Relaxed structures from a DFT study of SiF2 adsorbed on W(110)

They can include metastable forms and reference structures, such as a clean host or a free molecule. Learned potentials proposed many of the starting structures, and made any amorphous part.

A slab (F2SiW64), relaxed in rev-vdW-DF2 with the first 32 atoms held:
67
Lattice="10.9878 0 0 -3.6626 10.3594 0 0 0 22.5" pbc="T T F"
W 0 0 6
W 2.747 0 6
W 5.494 0 6
W 8.241 0 6
W -0.916 2.59 6
W 1.831 2.59 6
W 4.578 2.59 6
W 7.325 2.59 6
W -1.831 5.18 6
W 0.916 5.18 6
W 3.663 5.18 6
W 6.41 5.18 6
W -2.747 7.769 6
W 0 7.769 6
W 2.747 7.769 6
W 5.494 7.769 6
W 0.916 1.295 8.243
W 3.663 1.295 8.243
W 6.41 1.295 8.243
W 9.156 1.295 8.243
W 0 3.885 8.243
W 2.747 3.885 8.243
W 5.494 3.885 8.243
W 8.241 3.885 8.243
W -0.916 6.475 8.243
W 1.831 6.475 8.243
W 4.578 6.475 8.243
W 7.325 6.475 8.243
W -1.831 9.064 8.243
W 0.916 9.064 8.243
W 3.663 9.064 8.243
W 6.41 9.064 8.243
W 0.006 0.013 10.487
W 2.748 0.001 10.486
W -0.905 2.608 10.46
W 1.837 2.588 10.491
W 4.584 2.584 10.49
W 7.331 2.586 10.496
W 0.92 5.186 10.492
W 3.662 5.173 10.49
W 6.411 5.178 10.484
W 9.152 5.184 10.488
W -0.004 7.77 10.49
W 2.743 7.766 10.488
W 5.489 7.766 10.487
W 8.233 7.776 10.492
W 4.578 10.347 10.491
W 1.836 10.358 10.492
W -0.007 3.874 12.64
W 4.585 6.461 12.645
W 0.895 9.059 12.644
W 0.921 1.28 12.654
W 3.674 1.29 12.658
W 6.417 1.315 12.67
W 9.144 1.332 12.694
W 2.746 3.879 12.655
W 5.497 3.886 12.654
W 8.232 3.896 12.664
W -0.922 6.469 12.658
W 1.818 6.466 12.651
W 7.322 6.481 12.664
W 3.648 9.036 12.688
W -1.839 9.06 12.659
W 6.41 9.052 12.701
Si 5.164 10.266 14.68
F 3.706 9.48 15.053
F 5.774 10.328 16.165

A slab (F2SiW64), relaxed in rev-vdW-DF2 with the first 32 atoms held:
67
Lattice="10.9878 0 0 -3.6626 10.3594 0 0 0 22.5" pbc="T T F"
W 0 0 6
W 2.747 0 6
W 5.494 0 6
W 8.241 0 6
W -0.916 2.59 6
W 1.831 2.59 6
W 4.578 2.59 6
W 7.325 2.59 6
W -1.831 5.18 6
W 0.916 5.18 6
W 3.663 5.18 6
W 6.41 5.18 6
W -2.747 7.769 6
W 0 7.769 6
W 2.747 7.769 6
W 5.494 7.769 6
W 0.916 1.295 8.243
W 3.663 1.295 8.243
W 6.41 1.295 8.243
W 9.156 1.295 8.243
W 0 3.885 8.243
W 2.747 3.885 8.243
W 5.494 3.885 8.243
W 8.241 3.885 8.243
W -0.916 6.475 8.243
W 1.831 6.475 8.243
W 4.578 6.475 8.243
W 7.325 6.475 8.243
W -1.831 9.064 8.243
W 0.916 9.064 8.243
W 3.663 9.064 8.243
W 6.41 9.064 8.243
W 5.49 0.002 10.502
W 8.23 0.008 10.495
W 10.981 0.001 10.485
W -0.915 2.59 10.489
W 1.833 2.588 10.494
W 4.584 2.586 10.491
W 7.322 2.592 10.502
W -1.826 5.177 10.49
W 0.925 5.173 10.495
W 3.665 5.179 10.494
W 6.42 5.2 10.456
W -2.748 7.77 10.488
W 0.004 7.765 10.49
W 2.748 7.769 10.489
W 5.49 7.776 10.486
W -0.931 10.343 10.456
W 7.317 6.464 12.635
W -1.823 9.075 12.635
W 3.618 1.248 12.653
W 0.901 1.304 12.662
W 6.442 1.272 12.729
W 9.165 1.297 12.657
W 0.011 3.888 12.661
W 2.753 3.881 12.701
W 5.523 3.942 12.653
W 8.255 3.885 12.663
W -0.916 6.475 12.659
W 1.832 6.463 12.661
W 4.565 6.486 12.663
W 0.92 9.051 12.663
W 3.664 9.057 12.657
W 6.408 9.065 12.653
Si 4.743 2.473 14.552
F 6.072 1.532 15.09
F 4.155 2.888 15.992

A slab (F2SiW64), relaxed in rev-vdW-DF2 with the first 32 atoms held:
67
Lattice="10.9878 0 0 -3.6626 10.3594 0 0 0 22.5" pbc="T T F"
W 0 0 6
W 2.747 0 6
W 5.494 0 6
W 8.241 0 6
W -0.916 2.59 6
W 1.831 2.59 6
W 4.578 2.59 6
W 7.325 2.59 6
W -1.831 5.18 6
W 0.916 5.18 6
W 3.663 5.18 6
W 6.41 5.18 6
W -2.747 7.769 6
W 0 7.769 6
W 2.747 7.769 6
W 5.494 7.769 6
W 0.916 1.295 8.243
W 3.663 1.295 8.243
W 6.41 1.295 8.243
W 9.156 1.295 8.243
W 0 3.885 8.243
W 2.747 3.885 8.243
W 5.494 3.885 8.243
W 8.241 3.885 8.243
W -0.916 6.475 8.243
W 1.831 6.475 8.243
W 4.578 6.475 8.243
W 7.325 6.475 8.243
W -1.831 9.064 8.243
W 0.916 9.064 8.243
W 3.663 9.064 8.243
W 6.41 9.064 8.243
W 2.747 0 10.49
W 5.49 0.004 10.489
W 8.241 0 10.487
W 1.829 2.591 10.497
W 4.571 2.595 10.494
W 7.32 2.592 10.489
W 10.061 2.574 10.459
W -1.83 5.178 10.496
W 0.916 5.18 10.486
W 3.662 5.182 10.496
W 6.41 5.18 10.49
W -2.739 7.764 10.494
W 0.002 7.769 10.496
W 2.758 7.785 10.46
W 5.499 7.768 10.489
W -3.659 10.355 10.488
W 9.165 1.308 12.635
W 3.654 9.051 12.635
W 0.927 1.285 12.664
W 3.663 1.299 12.658
W 6.41 1.295 12.656
W -0.031 3.841 12.66
W 2.748 3.884 12.697
W 5.49 3.882 12.659
W 8.228 3.893 12.663
W -0.915 6.475 12.697
W 1.862 6.519 12.66
W 4.59 6.467 12.663
W 7.33 6.477 12.659
W -1.832 9.06 12.659
W 0.904 9.074 12.664
W 6.409 9.065 12.656
Si 0.923 5.172 14.609
F 1.959 4.459 15.652
F -0.087 5.87 15.682

A slab (F2SiW64), relaxed in rev-vdW-DF2 with the first 32 atoms held:
67
Lattice="10.9878 0 0 -3.6626 10.3594 0 0 0 22.5" pbc="T T F"
W 0 0 6
W 2.747 0 6
W 5.494 0 6
W 8.241 0 6
W -0.916 2.59 6
W 1.831 2.59 6
W 4.578 2.59 6
W 7.325 2.59 6
W -1.831 5.18 6
W 0.916 5.18 6
W 3.663 5.18 6
W 6.41 5.18 6
W -2.747 7.769 6
W 0 7.769 6
W 2.747 7.769 6
W 5.494 7.769 6
W 0.916 1.295 8.243
W 3.663 1.295 8.243
W 6.41 1.295 8.243
W 9.156 1.295 8.243
W 0 3.885 8.243
W 2.747 3.885 8.243
W 5.494 3.885 8.243
W 8.241 3.885 8.243
W -0.916 6.475 8.243
W 1.831 6.475 8.243
W 4.578 6.475 8.243
W 7.325 6.475 8.243
W -1.831 9.064 8.243
W 0.916 9.064 8.243
W 3.663 9.064 8.243
W 6.41 9.064 8.243
W 5.492 0.004 10.489
W 1.821 2.58 10.488
W 4.57 2.595 10.492
W 7.32 2.593 10.488
W 10.058 2.574 10.46
W -1.826 5.175 10.496
W 0.927 5.185 10.491
W 3.664 5.186 10.487
W 6.411 5.179 10.484
W -2.74 7.766 10.49
W 0.003 7.765 10.492
W 2.749 7.774 10.488
W 5.5 7.772 10.49
W -3.659 10.355 10.491
W -0.916 10.358 10.486
W 4.574 10.353 10.492
W 9.165 1.305 12.64
W 4.593 6.473 12.646
W 0.914 9.086 12.643
W 0.93 1.295 12.654
W 3.664 1.304 12.659
W 6.412 1.303 12.658
W -0.039 3.883 12.694
W 2.76 3.888 12.699
W 5.487 3.886 12.664
W 8.228 3.89 12.664
W -0.932 6.461 12.67
W 1.853 6.498 12.688
W 7.325 6.471 12.655
W -1.823 9.056 12.658
W 3.666 9.079 12.651
W 6.414 9.067 12.655
Si 1.201 4.657 14.678
F 1.452 6.292 15.056
F 1.352 4.055 16.162

A slab (F2SiW64), relaxed in rev-vdW-DF2 with the first 32 atoms held:
67
Lattice="10.9878 0 0 -3.6626 10.3594 0 0 0 22.5" pbc="T T F"
W 0 0 6
W 2.747 0 6
W 5.494 0 6
W 8.241 0 6
W -0.916 2.59 6
W 1.831 2.59 6
W 4.578 2.59 6
W 7.325 2.59 6
W -1.831 5.18 6
W 0.916 5.18 6
W 3.663 5.18 6
W 6.41 5.18 6
W -2.747 7.769 6
W 0 7.769 6
W 2.747 7.769 6
W 5.494 7.769 6
W 0.916 1.295 8.243
W 3.663 1.295 8.243
W 6.41 1.295 8.243
W 9.156 1.295 8.243
W 0 3.885 8.243
W 2.747 3.885 8.243
W 5.494 3.885 8.243
W 8.241 3.885 8.243
W -0.916 6.475 8.243
W 1.831 6.475 8.243
W 4.578 6.475 8.243
W 7.325 6.475 8.243
W -1.831 9.064 8.243
W 0.916 9.064 8.243
W 3.663 9.064 8.243
W 6.41 9.064 8.243
W 0.002 -0.001 10.484
W 5.505 0.005 10.491
W 8.242 0.006 10.487
W -0.91 2.593 10.49
W 1.838 2.586 10.49
W 4.581 2.586 10.492
W 7.327 2.594 10.488
W 0.919 5.175 10.491
W 3.662 5.178 10.486
W 6.407 5.184 10.49
W 9.152 5.174 10.492
W -0.014 7.753 10.46
W 2.737 7.76 10.488
W 5.486 7.775 10.492
W 8.236 7.772 10.488
W -0.91 10.355 10.496
W 9.171 1.293 12.645
W 5.492 3.906 12.644
W -0.907 6.485 12.64
W 0.915 1.291 12.655
W 3.646 1.281 12.67
W 6.431 1.318 12.688
W 0.005 3.888 12.655
W 2.755 3.876 12.658
W 8.244 3.899 12.651
W 1.847 6.475 12.654
W 4.58 6.483 12.659
W 7.328 6.482 12.658
W -1.845 9.069 12.664
W 0.877 9.063 12.694
W 3.675 9.068 12.701
W 6.402 9.065 12.664
Si 2.112 9.839 14.68
F 6.03 1.116 15.056
F 2.26 9.24 16.164
